Relaxed structures from a DFT study of one Fe atom on free-standing monolayer 1H-MoS2 with Re in place of one Mo

They can include metastable forms and reference structures, such as a clean host or a free molecule. Learned potentials proposed many of the starting structures, and made any amorphous part.

A slab (FeMo26ReS54, net moment 3 μB), relaxed in r2SCAN+rVV10:
82
Lattice="14.2758 8.2421 0 -14.2758 8.2421 0 0 0 17" pbc="T T F"
S 3.179 1.844 6.52
S -0.019 1.889 6.532
S -7.928 4.578 6.546
S 1.584 4.608 6.522
S 4.762 4.593 6.529
S -9.5 7.322 6.522
S -6.335 7.323 6.536
S -3.169 7.331 6.55
S -0.007 7.342 6.546
S 3.168 7.349 6.536
S 6.352 7.338 6.548
S -7.924 10.082 6.529
S -4.752 10.086 6.548
S 4.757 10.086 6.55
S 1.62 15.536 6.532
S -4.753 4.563 6.565
S -1.6 4.578 6.556
S 7.945 4.595 6.557
S 9.557 7.342 6.628
S 11.101 10.032 6.633
S -1.581 10.094 6.57
S 1.569 10.099 6.565
S 7.944 10.08 6.57
S 3.158 12.822 6.556
S -3.146 12.86 6.628
S -0.044 12.852 6.633
S 12.724 7.354 6.742
Re 0.141 0.09 7.99
Mo -4.763 2.751 8.15
Mo -1.599 2.771 8.139
Mo 1.594 2.782 8.074
Mo 4.76 2.756 8.08
Mo -9.514 5.5 8.098
Mo -6.344 5.499 8.104
Mo -3.175 5.505 8.114
Mo 0 5.507 8.097
Mo 3.171 5.511 8.084
Mo 6.338 5.5 8.099
Mo -11.076 8.244 8.074
Mo -7.925 8.245 8.084
Mo -4.761 8.246 8.099
Mo -1.588 8.249 8.111
Mo 1.583 8.253 8.103
Mo 4.754 8.251 8.099
Mo 7.913 8.25 8.127
Mo -6.35 10.993 8.099
Mo -3.182 10.982 8.127
Mo -0.006 10.996 8.15
Mo 3.173 10.994 8.114
Mo 6.343 10.996 8.111
Mo 1.593 13.726 8.139
Mo 9.498 5.492 8.158
Mo 11.09 8.237 8.256
Mo -1.605 13.74 8.256
S 3.178 1.843 9.631
S 1.595 4.597 9.644
S 4.747 4.582 9.642
S -9.504 7.338 9.644
S -7.941 10.075 9.642
S -3.179 1.871 9.736
S 0.01 1.909 9.704
S -7.933 4.591 9.66
S -4.766 4.602 9.678
S -1.584 4.615 9.673
S 7.894 4.566 9.677
S -12.626 7.309 9.704
S -6.349 7.334 9.652
S -3.179 7.338 9.664
S 0.002 7.331 9.66
S 3.17 7.331 9.651
S 6.318 7.325 9.665
S 9.425 7.321 9.722
S -4.781 10.063 9.665
S -1.595 10.063 9.687
S 1.596 10.068 9.678
S 4.758 10.074 9.664
S 7.91 10.084 9.688
S -3.23 12.756 9.722
S 0.024 12.807 9.736
S 3.198 12.817 9.673
S 12.248 7.079 10.174
Fe 14.072 8.133 10.48
